Relaxed structures from a DFT study of one Ga atom on free-standing monolayer 1H-MoSe2 with one Se vacancy in the upper face

They can include metastable forms and reference structures, such as a clean host or a free molecule. Learned potentials proposed many of the starting structures, and made any amorphous part.

A slab (GaMo27Se53, net moment 1 μB), relaxed in r2SCAN+rVV10:
81
Lattice="14.8664 8.5831 0 -14.8664 8.5831 0 0 0 17" pbc="T T F"
Se -0.002 0 6.698
Se -1.66 2.877 6.71
Se 1.658 2.877 6.71
Se -11.547 8.582 6.709
Se 11.544 8.581 6.71
Se -1.664 14.29 6.71
Se 1.66 14.291 6.709
Se -4.958 2.862 6.757
Se 4.956 2.862 6.758
Se -9.909 5.72 6.754
Se -6.607 5.722 6.76
Se -3.308 5.726 6.758
Se -0.001 5.725 6.757
Se 3.306 5.725 6.758
Se 6.605 5.722 6.762
Se 9.907 5.72 6.757
Se -8.255 8.584 6.757
Se -4.956 8.583 6.767
Se -1.654 8.584 6.762
Se 1.652 8.583 6.761
Se 4.954 8.582 6.767
Se 8.253 8.583 6.758
Se -6.609 11.443 6.762
Se -3.306 11.44 6.758
Se -0.001 11.442 6.757
Se 3.304 11.439 6.757
Se 6.607 11.442 6.76
Mo -1.653 0.954 8.333
Mo 1.649 0.953 8.333
Mo -0.002 15.26 8.333
Mo -6.609 3.815 8.417
Mo -3.296 3.81 8.405
Mo -0.001 3.792 8.392
Mo 3.293 3.809 8.405
Mo 6.607 3.814 8.419
Mo -11.582 6.686 8.389
Mo -8.261 6.678 8.415
Mo -4.956 6.673 8.422
Mo -1.655 6.674 8.416
Mo 1.652 6.673 8.416
Mo 4.954 6.672 8.422
Mo 8.259 6.678 8.417
Mo 11.581 6.687 8.392
Mo -9.921 9.531 8.405
Mo -6.611 9.538 8.422
Mo -3.302 9.539 8.422
Mo -0.001 9.536 8.419
Mo 3.301 9.538 8.422
Mo 6.609 9.538 8.422
Mo 9.919 9.531 8.405
Mo -4.954 12.397 8.417
Mo -1.653 12.408 8.405
Mo 1.651 12.408 8.405
Mo 4.952 12.397 8.414
Se -1.629 2.819 10.049
Se 1.627 2.819 10.049
Se -11.613 8.582 10.048
Se 11.61 8.583 10.049
Se -1.629 14.346 10.049
Se 1.627 14.348 10.048
Se -4.948 2.856 10.064
Se 4.945 2.855 10.065
Se -9.93 5.732 10.059
Se -6.612 5.721 10.077
Se -3.3 5.71 10.074
Se -0.001 5.701 10.06
Se 3.297 5.71 10.074
Se 6.609 5.721 10.078
Se 9.928 5.732 10.061
Se -8.273 8.583 10.073
Se -4.956 8.583 10.079
Se -1.65 8.581 10.078
Se 1.649 8.58 10.078
Se 4.955 8.583 10.079
Se 8.271 8.584 10.074
Se -6.607 11.447 10.078
Se 6.605 11.448 10.077
Se -3.297 11.455 10.074
Se 0 11.455 10.065
Se 3.296 11.454 10.073
Ga -0.001 0 10.302

A slab (GaMo27Se53, net moment 1 μB), relaxed in r2SCAN+rVV10:
81
Lattice="14.8664 8.5831 0 -14.8664 8.5831 0 0 0 17" pbc="T T F"
Se 0.003 17.145 6.399
Se 1.677 2.832 6.493
Se -4.94 2.853 6.534
Se -1.65 2.872 6.463
Se -9.884 5.708 6.529
Se -6.589 5.716 6.544
Se -3.292 5.722 6.537
Se 0.02 5.72 6.528
Se 3.327 5.701 6.548
Se -11.557 8.586 6.494
Se -8.247 8.58 6.549
Se -1.636 8.577 6.543
Se 1.676 8.569 6.543
Se 8.281 8.572 6.545
Se 11.579 8.579 6.487
Se -9.894 11.431 6.549
Se -3.284 11.435 6.544
Se 0.02 11.428 6.533
Se 3.329 11.421 6.536
Se 6.63 11.428 6.544
Se -4.934 14.296 6.54
Se -1.629 14.287 6.486
Se 1.682 14.268 6.463
Se 6.628 5.708 6.555
Se -4.942 8.58 6.555
Se 4.98 8.563 6.555
Se -6.59 11.436 6.556
Mo -1.573 0.968 8.075
Mo -13.287 9.475 8.098
Mo 0.069 15.284 8.074
Mo -6.587 3.806 8.199
Mo -3.274 3.799 8.178
Mo 0.011 3.776 8.151
Mo 3.305 3.78 8.194
Mo -8.247 6.668 8.198
Mo -4.938 6.666 8.206
Mo -1.634 6.662 8.193
Mo 1.671 6.657 8.197
Mo 4.974 6.655 8.213
Mo 8.289 6.667 8.205
Mo -9.922 9.522 8.195
Mo -6.597 9.529 8.213
Mo -3.282 9.533 8.208
Mo 0.022 9.525 8.198
Mo 3.324 9.523 8.205
Mo 6.634 9.524 8.208
Mo 9.951 9.529 8.183
Mo -8.244 12.384 8.214
Mo -4.929 12.394 8.205
Mo -1.619 12.403 8.182
Mo 1.672 12.397 8.177
Mo 4.972 12.387 8.193
Mo -3.252 15.266 8.164
Mo 3.294 15.255 8.152
Se -4.92 2.848 9.843
Se -1.593 2.8 9.815
Se 1.605 2.763 9.808
Se 0.017 5.678 9.832
Se -11.653 8.559 9.808
Se 11.687 8.593 9.798
Se 0.025 11.447 9.842
Se -4.899 14.316 9.845
Se 4.944 14.309 9.833
Se -1.563 14.373 9.799
Se 1.647 14.351 9.815
Se -6.595 5.713 9.86
Se -3.277 5.697 9.85
Se 3.309 5.687 9.859
Se 6.634 5.712 9.868
Se -8.268 8.572 9.86
Se -4.937 8.575 9.866
Se -1.628 8.568 9.857
Se 1.669 8.565 9.858
Se 4.977 8.569 9.865
Se 8.307 8.577 9.857
Se -9.912 11.422 9.858
Se -6.583 11.44 9.868
Se 3.314 11.446 9.85
Se 6.626 11.439 9.858
Se -3.265 11.455 9.856
Ga -0.052 17.108 10.601

A slab (GaMo27Se53, net moment 1 μB), relaxed in r2SCAN+rVV10:
81
Lattice="14.8664 8.5831 0 -14.8664 8.5831 0 0 0 17" pbc="T T F"
Ga -0.024 15.223 5.823
Se -0.019 0.05 7.664
Se -1.704 14.275 7.744
Se 1.721 14.252 7.717
Se -4.968 2.874 7.834
Se -1.678 2.899 7.753
Se 1.669 2.853 7.79
Se 4.96 2.869 7.849
Se -9.877 5.721 7.821
Se -3.311 5.736 7.845
Se 0.001 5.729 7.833
Se 9.883 5.723 7.828
Se -11.551 8.616 7.769
Se -8.252 8.593 7.849
Se -1.658 8.579 7.85
Se 1.658 8.571 7.85
Se 8.241 8.584 7.844
Se 11.521 8.602 7.752
Se -3.315 11.43 7.838
Se 0.001 11.414 7.81
Se 3.318 11.417 7.834
Se 6.61 11.439 7.85
Se -6.598 5.729 7.852
Se 3.305 5.715 7.855
Se 6.596 5.719 7.862
Se -4.96 8.586 7.864
Se 4.955 8.571 7.864
Se -6.612 11.445 7.861
Mo -1.629 0.973 9.335
Mo 0.061 15.293 9.286
Mo -0.005 3.781 9.445
Mo -11.572 6.7 9.423
Mo 11.569 6.712 9.433
Mo -13.284 9.479 9.378
Mo -6.608 3.819 9.505
Mo -3.294 3.809 9.478
Mo 3.29 3.791 9.495
Mo 6.603 3.814 9.519
Mo -8.258 6.682 9.5
Mo -4.952 6.676 9.517
Mo -1.652 6.668 9.501
Mo 1.649 6.664 9.506
Mo 4.948 6.666 9.524
Mo 8.258 6.679 9.505
Mo -9.932 9.537 9.486
Mo -6.612 9.541 9.52
Mo -3.301 9.542 9.512
Mo 0.002 9.535 9.496
Mo 3.301 9.533 9.511
Mo 6.607 9.536 9.515
Mo 9.919 9.542 9.471
Mo -4.947 12.409 9.5
Mo -1.632 12.401 9.456
Mo 1.644 12.401 9.454
Mo 4.949 12.403 9.491
Se -1.559 14.416 11.026
Se 1.584 2.747 11.097
Se -1.606 2.773 11.096
Se -4.938 2.853 11.143
Se -9.949 5.747 11.124
Se -0.003 5.673 11.137
Se 9.954 5.754 11.134
Se -11.678 8.572 11.091
Se 11.67 8.606 11.073
Se -3.273 11.478 11.148
Se 0.004 11.472 11.13
Se 3.281 11.47 11.144
Se 1.604 14.398 11.055
Se -6.613 5.724 11.168
Se -3.291 5.698 11.16
Se 3.284 5.691 11.169
Se 6.612 5.723 11.176
Se -8.289 8.586 11.163
Se -4.952 8.588 11.176
Se -1.644 8.58 11.162
Se 1.644 8.577 11.164
Se 4.952 8.583 11.176
Se 8.286 8.591 11.158
Se -9.933 11.428 11.162
Se -6.597 11.456 11.171
Se 6.599 11.455 11.161

A slab (GaMo27Se53, net moment 1 μB), relaxed in r2SCAN+rVV10:
81
Lattice="14.8664 8.5831 0 -14.8664 8.5831 0 0 0 17" pbc="T T F"
Ga 0 1.969 5.774
Se -0.002 17.156 7.713
Se -1.679 2.876 7.812
Se 1.676 2.874 7.814
Se -11.523 8.572 7.792
Se 11.52 8.572 7.792
Se -1.633 14.289 7.842
Se 1.631 14.289 7.842
Se -6.609 5.723 7.902
Se -3.318 5.737 7.891
Se -0.001 5.741 7.872
Se 3.315 5.736 7.891
Se 6.606 5.723 7.902
Se -8.248 8.581 7.894
Se -4.954 8.588 7.915
Se -1.655 8.588 7.911
Se 1.652 8.588 7.912
Se 4.951 8.587 7.915
Se 8.245 8.581 7.893
Se -9.889 11.446 7.88
Se -6.602 11.437 7.904
Se -3.299 11.44 7.904
Se -0.002 11.436 7.902
Se 3.296 11.44 7.904
Se 6.599 11.437 7.903
Se 9.886 11.446 7.88
Se -4.965 14.29 7.88
Se 4.963 14.29 7.88
Mo -13.218 9.461 9.379
Mo 13.215 9.464 9.378
Mo 0 15.352 9.442
Mo -3.314 3.805 9.52
Mo -0.002 3.793 9.481
Mo 3.311 3.804 9.52
Mo -8.269 6.675 9.55
Mo 8.266 6.675 9.55
Mo -9.931 9.529 9.523
Mo 9.928 9.529 9.523
Mo -1.641 12.415 9.545
Mo 1.638 12.415 9.545
Mo -3.281 15.27 9.492
Mo 3.279 15.27 9.492
Mo -4.956 6.673 9.563
Mo -1.653 6.664 9.55
Mo 1.65 6.664 9.55
Mo 4.953 6.673 9.563
Mo -6.612 9.535 9.566
Mo -3.302 9.542 9.572
Mo -0.001 9.538 9.569
Mo 3.299 9.542 9.572
Mo 6.609 9.535 9.566
Mo -8.257 12.393 9.554
Mo -4.95 12.398 9.556
Mo 4.947 12.398 9.556
Mo 8.254 12.393 9.554
Se -1.613 2.744 11.102
Se 1.61 2.742 11.101
Se -11.668 8.575 11.145
Se 11.665 8.576 11.144
Se -6.618 5.719 11.214
Se -3.296 5.688 11.205
Se -0.002 5.666 11.182
Se 3.293 5.688 11.205
Se 6.615 5.719 11.214
Se -8.293 8.584 11.205
Se -4.959 8.581 11.226
Se -1.651 8.569 11.222
Se 1.648 8.569 11.222
Se 4.956 8.581 11.226
Se 8.29 8.584 11.205
Se -9.931 11.429 11.192
Se -6.606 11.448 11.219
Se 6.603 11.448 11.219
Se 9.928 11.43 11.191
Se -3.289 11.469 11.219
Se -0.002 11.465 11.215
Se 3.286 11.469 11.218
Se -4.918 14.325 11.186
Se 4.915 14.325 11.186
Se -1.597 14.411 11.152
Se 1.595 14.41 11.152

A slab (GaMo27Se53, net moment 1 μB), relaxed in r2SCAN+rVV10:
81
Lattice="14.8664 8.5831 0 -14.8664 8.5831 0 0 0 17" pbc="T T F"
Ga -13.157 7.597 5.774
Se 14.857 8.586 7.711
Se -1.676 2.852 7.84
Se 1.663 2.901 7.792
Se -11.54 8.599 7.815
Se 11.559 8.608 7.842
Se -1.682 14.274 7.792
Se 1.653 14.274 7.811
Se -4.962 2.864 7.901
Se 4.969 2.879 7.881
Se -9.895 5.712 7.872
Se -6.602 5.72 7.911
Se -3.31 5.718 7.904
Se -0.009 5.737 7.879
Se 3.308 5.733 7.894
Se 6.605 5.73 7.904
Se 9.894 5.722 7.881
Se -8.241 8.586 7.891
Se -4.954 8.578 7.915
Se -1.661 8.58 7.903
Se 1.653 8.582 7.902
Se 4.961 8.582 7.915
Se 8.259 8.589 7.904
Se -6.607 11.443 7.903
Se -3.313 11.433 7.893
Se -0.01 11.422 7.88
Se 3.311 11.425 7.891
Se 6.611 11.439 7.911
Mo -1.569 0.909 9.44
Mo 1.582 0.989 9.38
Mo -0.06 15.295 9.377
Mo -3.294 3.795 9.544
Mo -0.002 3.789 9.49
Mo 3.288 3.801 9.523
Mo 1.648 6.668 9.55
Mo 11.585 6.691 9.492
Mo -9.916 9.548 9.521
Mo 9.932 9.538 9.545
Mo -1.649 12.416 9.522
Mo 1.639 12.394 9.52
Mo 3.284 15.268 9.481
Mo -6.607 3.813 9.568
Mo 6.605 3.819 9.555
Mo -8.269 6.681 9.55
Mo -4.953 6.67 9.572
Mo -1.655 6.669 9.556
Mo 4.953 6.672 9.567
Mo 8.263 6.68 9.557
Mo -6.611 9.537 9.564
Mo -3.303 9.54 9.566
Mo -0.006 9.535 9.554
Mo 3.301 9.538 9.564
Mo 6.613 9.536 9.572
Mo -4.952 12.404 9.55
Mo 4.946 12.403 9.55
Se 1.592 2.775 11.145
Se -11.688 8.606 11.101
Se -1.605 14.398 11.143
Se 1.571 14.397 11.102
Se -4.937 2.85 11.214
Se -1.588 2.76 11.151
Se 4.933 2.851 11.192
Se -9.96 5.749 11.182
Se -6.62 5.726 11.221
Se -3.29 5.695 11.218
Se -0.003 5.678 11.185
Se 3.287 5.692 11.205
Se 6.612 5.721 11.22
Se 9.949 5.746 11.186
Se -8.294 8.591 11.206
Se -4.957 8.585 11.226
Se -1.65 8.578 11.218
Se 1.644 8.576 11.214
Se 4.953 8.582 11.226
Se 8.289 8.584 11.219
Se 11.684 8.58 11.15
Se -6.605 11.453 11.215
Se -3.286 11.471 11.205
Se -0.003 11.467 11.191
Se 3.279 11.468 11.205
Se 6.597 11.452 11.222

A slab (GaMo27Se53, net moment 1 μB), relaxed in r2SCAN+rVV10:
81
Lattice="14.8664 8.5831 0 -14.8664 8.5831 0 0 0 17" pbc="T T F"
Se -0.12 0.169 6.416
Se 1.65 3.062 6.404
Se -1.724 2.875 6.639
Se -0.039 5.809 6.63
Se 3.319 5.787 6.632
Se -11.576 8.51 6.562
Se -9.905 11.427 6.634
Se 1.783 14.202 6.588
Se 5.102 14.209 6.586
Se -6.566 5.701 6.701
Se -3.319 5.735 6.697
Se 6.628 5.705 6.714
Se -8.272 8.578 6.677
Se -4.967 8.603 6.739
Se -1.691 8.634 6.732
Se 1.624 8.629 6.692
Se 4.986 8.578 6.699
Se 3.339 11.401 6.685
Se 6.659 11.389 6.707
Se 9.919 11.398 6.733
Se 11.548 8.501 6.825
Se 8.297 8.551 6.768
Se -6.591 11.445 6.759
Se -0.079 11.496 6.809
Se -4.896 14.297 6.841
Se -3.28 11.512 6.855
Se -1.364 14.47 7.285
Mo 1.539 1.206 8.006
Mo 3.272 3.836 8.232
Mo -0.009 3.852 8.221
Mo 3.468 15.066 8.238
Mo 0.898 15.92 8.193
Mo -1.613 0.99 8.306
Mo -8.25 6.648 8.327
Mo -1.668 6.697 8.347
Mo 1.644 6.69 8.302
Mo 4.95 6.668 8.341
Mo -10.007 9.505 8.258
Mo 5.01 12.37 8.339
Mo -3.301 3.824 8.356
Mo 6.56 3.787 8.359
Mo 8.232 6.641 8.428
Mo -4.952 6.672 8.373
Mo -6.656 9.516 8.384
Mo -3.336 9.531 8.431
Mo -0.018 9.536 8.401
Mo 3.32 9.516 8.351
Mo 6.623 9.51 8.388
Mo 9.925 9.533 8.44
Mo 1.698 12.313 8.364
Mo 8.277 12.381 8.373
Mo -4.99 12.39 8.485
Mo 11.467 6.681 8.623
Mo -1.682 12.365 8.613
Se -11.949 8.49 9.738
Ga -0.959 15.989 9.792
Se 4.838 2.803 9.939
Se 1.595 2.851 9.861
Se 0.006 5.706 9.945
Se 3.272 5.689 9.949
Se -1.569 2.873 9.958
Se -6.611 5.721 10.014
Se -3.289 5.719 10.022
Se 6.533 5.679 10.035
Se 1.664 8.548 10.005
Se -8.394 8.566 9.975
Se 4.949 8.552 10.021
Se 3.364 11.405 10.014
Se 6.628 11.425 10.03
Se 1.722 14.23 9.96
Se 5.011 14.266 10.016
Se -4.939 2.894 10.05
Se -5.015 8.552 10.053
Se -1.66 8.555 10.054
Se 8.245 8.567 10.075
Se -6.706 11.401 10.063
Se 0.068 11.398 10.107
Se 9.761 5.693 10.176
Se 11.599 8.689 10.177
Se -3.397 11.352 10.166
Se -1.995 14.074 10.596

A slab (GaMo27Se53, net moment 1 μB), relaxed in r2SCAN+rVV10:
81
Lattice="14.8664 8.5831 0 -14.8664 8.5831 0 0 0 17" pbc="T T F"
Se -2.045 13.917 6.432
Se 0.125 0.356 6.613
Se 11.439 8.658 6.773
Se -1.699 2.975 6.858
Se 1.706 3.018 6.876
Se 9.723 5.655 6.902
Se -5 2.899 6.984
Se 6.542 5.686 7.048
Se -3.335 5.753 7.026
Se -0.01 5.783 7.002
Se 3.311 5.758 7.047
Se -1.68 8.579 7.041
Se 8.192 8.569 6.995
Se -3.402 11.318 6.985
Se 0.054 11.394 7.008
Se -6.614 5.724 7.077
Se -11.535 8.527 7.071
Se -8.299 8.57 7.108
Se -5.013 8.554 7.078
Se 1.659 8.585 7.054
Se 4.943 8.579 7.061
Se -9.928 11.406 7.075
Se -6.676 11.39 7.061
Se 3.317 11.444 7.085
Se 6.598 11.431 7.068
Se 5.022 14.257 7.054
Se 1.621 14.341 7.225
Ga -0.989 15.632 7.419
Mo -1.634 1.008 8.36
Mo 11.456 6.679 8.379
Mo 1.593 1.143 8.527
Mo -1.672 12.328 8.528
Mo -3.301 3.805 8.628
Mo -0.006 3.814 8.581
Mo 9.905 9.536 8.58
Mo -4.986 12.39 8.644
Mo 3.284 3.84 8.686
Mo 6.573 3.798 8.728
Mo -4.959 6.659 8.733
Mo -1.672 6.672 8.684
Mo 1.642 6.678 8.698
Mo 4.944 6.676 8.725
Mo 8.228 6.654 8.655
Mo -9.969 9.518 8.744
Mo -3.344 9.508 8.709
Mo -0.017 9.524 8.695
Mo 3.31 9.525 8.728
Mo 6.609 9.516 8.707
Mo 1.645 12.329 8.749
Mo 8.266 12.383 8.709
Mo -8.25 6.651 8.757
Mo -6.64 9.515 8.754
Mo 4.982 12.385 8.753
Mo 3.443 15.124 8.769
Mo 0.825 15.879 9.058
Se -1.382 14.508 9.831
Se 11.692 8.548 10.078
Se -1.601 2.726 10.19
Se -4.869 14.344 10.228
Se 1.578 2.87 10.304
Se -3.284 5.664 10.346
Se -0.026 5.676 10.308
Se -11.84 8.552 10.309
Se 8.319 8.565 10.307
Se 9.955 11.389 10.301
Se -3.284 11.494 10.285
Se -0.086 11.452 10.323
Se 4.899 2.856 10.383
Se -6.58 5.687 10.397
Se 3.28 5.722 10.37
Se 6.617 5.721 10.367
Se -8.314 8.576 10.414
Se -4.967 8.569 10.4
Se -1.67 8.567 10.356
Se 1.628 8.573 10.366
Se 4.967 8.573 10.386
Se 3.311 11.401 10.404
Se 6.642 11.404 10.385
Se -6.601 11.462 10.366
Se -9.821 5.672 10.462
Se 1.809 14.187 10.568

A slab (GaMo27Se53, net moment 1 μB), relaxed in r2SCAN+rVV10:
81
Lattice="14.8664 8.5831 0 -14.8664 8.5831 0 0 0 17" pbc="T T F"
Se -14.632 8.5 6.627
Se -11.415 8.548 6.781
Se 1.732 14.244 6.809
Se 1.71 2.879 6.875
Se -9.826 5.674 6.904
Se 3.289 5.707 6.948
Se 6.539 5.651 6.941
Se -3.257 5.882 6.896
Se -8.179 8.539 6.913
Se 8.063 8.455 6.879
Se 11.39 8.473 6.947
Se 1.645 8.587 6.95
Se -9.887 11.403 6.92
Se -6.6 11.416 6.934
Se 3.335 11.423 6.932
Se -3.276 11.47 6.947
Se 0.021 11.474 6.934
Se -5.036 14.253 6.943
Se -1.649 14.343 6.895
Se -1.622 2.925 6.976
Se -6.525 5.666 6.955
Se 0.01 5.736 6.971
Se -4.917 8.612 6.958
Se -1.615 8.646 6.955
Se 4.897 8.551 6.959
Se 6.664 11.404 6.957
Se 10.058 11.34 7.077
Mo -13.034 9.47 8.416
Mo 0.159 15.279 8.405
Mo -11.522 6.672 8.496
Mo 0.105 3.807 8.607
Mo 3.328 3.773 8.581
Mo -3.193 4.155 8.65
Mo -8.194 6.643 8.58
Mo 4.919 6.633 8.616
Mo 8.146 6.605 8.616
Mo -4.914 6.709 8.62
Mo 1.656 6.684 8.616
Mo -1.633 6.758 8.629
Mo 9.58 9.246 8.64
Mo -9.852 9.475 8.554
Mo -6.587 9.527 8.6
Mo 3.279 9.536 8.611
Mo 6.545 9.487 8.62
Mo -3.267 9.58 8.617
Mo 0.027 9.584 8.612
Mo -8.267 12.341 8.596
Mo -4.966 12.37 8.602
Mo 1.692 12.425 8.572
Mo 4.994 12.369 8.585
Mo 8.309 12.354 8.625
Mo -1.613 12.452 8.584
Mo -3.373 15.174 8.589
Mo 11.91 10.209 8.696
Ga -0.635 0.709 8.841
Se 1.701 2.724 10.206
Se -9.896 5.719 10.202
Se -11.55 8.531 10.184
Se -8.23 8.54 10.244
Se -9.903 11.367 10.237
Se 10.031 11.351 10.228
Se 3.319 11.467 10.249
Se 1.685 14.397 10.178
Se -1.53 14.462 10.162
Se -1.613 3.015 10.344
Se 6.537 5.63 10.28
Se -6.566 5.691 10.262
Se 0.031 5.726 10.27
Se 3.283 5.668 10.266
Se 11.336 8.414 10.344
Se -4.936 8.626 10.269
Se 1.647 8.595 10.279
Se 4.886 8.553 10.275
Se -1.609 8.663 10.287
Se -6.608 11.415 10.266
Se 6.628 11.424 10.264
Se -3.261 11.501 10.259
Se 0.034 11.514 10.25
Se -5.014 14.244 10.262
Se -3.272 5.912 10.373
Se 8.039 8.444 10.373

A slab (GaMo27Se53, net moment 1 μB), relaxed in r2SCAN+rVV10:
81
Lattice="14.8664 8.5831 0 -14.8664 8.5831 0 0 0 17" pbc="T T F"
Se -0.103 0.07 5.486
Ga -0.025 0.018 7.647
Se -1.665 2.799 8.174
Se 1.604 2.76 8.183
Se -4.97 2.87 8.2
Se 4.931 2.862 8.194
Se -9.93 5.735 8.185
Se -6.621 5.735 8.201
Se -3.315 5.713 8.199
Se -0.018 5.704 8.187
Se 3.277 5.695 8.197
Se 6.594 5.731 8.2
Se 9.916 5.747 8.187
Se -11.634 8.593 8.155
Se -8.287 8.599 8.195
Se -4.964 8.599 8.205
Se -1.664 8.591 8.2
Se 1.635 8.585 8.198
Se 4.936 8.585 8.205
Se 8.259 8.599 8.199
Se 11.604 8.624 8.171
Se -6.616 11.459 8.198
Se -3.293 11.482 8.197
Se -0.012 11.468 8.193
Se 3.275 11.465 8.195
Se 6.589 11.452 8.201
Se -1.591 14.401 8.181
Se 1.605 14.37 8.157
Mo -0.026 3.762 9.823
Mo 3.261 3.77 9.846
Mo -11.611 6.707 9.82
Mo -8.284 6.691 9.85
Mo 1.63 6.662 9.849
Mo 11.593 6.726 9.823
Mo -13.375 9.362 9.792
Mo -9.963 9.538 9.844
Mo 13.314 9.469 9.815
Mo -4.954 12.425 9.848
Mo 1.623 12.448 9.844
Mo 4.93 12.414 9.85
Mo -1.634 12.461 9.846
Mo 0.062 15.5 9.789
Mo -6.624 3.825 9.858
Mo -3.308 3.795 9.855
Mo 6.589 3.82 9.853
Mo -4.964 6.682 9.858
Mo -1.663 6.669 9.851
Mo 4.93 6.667 9.855
Mo 8.259 6.691 9.851
Mo 6.597 9.543 9.858
Mo -6.628 9.551 9.855
Mo -3.306 9.565 9.855
Mo -0.013 9.553 9.852
Mo 3.28 9.551 9.855
Mo 9.924 9.55 9.855
Se 1.566 2.72 11.463
Se -1.626 2.773 11.485
Se -4.964 2.866 11.514
Se 4.922 2.856 11.504
Se -9.954 5.748 11.494
Se -6.628 5.738 11.511
Se -3.308 5.711 11.51
Se -0.016 5.68 11.492
Se 3.269 5.686 11.504
Se 6.598 5.73 11.508
Se 9.938 5.757 11.492
Se -11.693 8.594 11.481
Se -8.299 8.598 11.506
Se -4.964 8.602 11.509
Se -1.662 8.588 11.507
Se 1.633 8.58 11.507
Se 4.934 8.585 11.508
Se 8.264 8.594 11.51
Se 11.646 8.605 11.487
Se -6.613 11.463 11.507
Se -3.289 11.494 11.503
Se -0.012 11.48 11.503
Se 3.269 11.476 11.506
Se 6.582 11.456 11.511
Se 1.575 14.422 11.478
Se -1.573 14.454 11.462
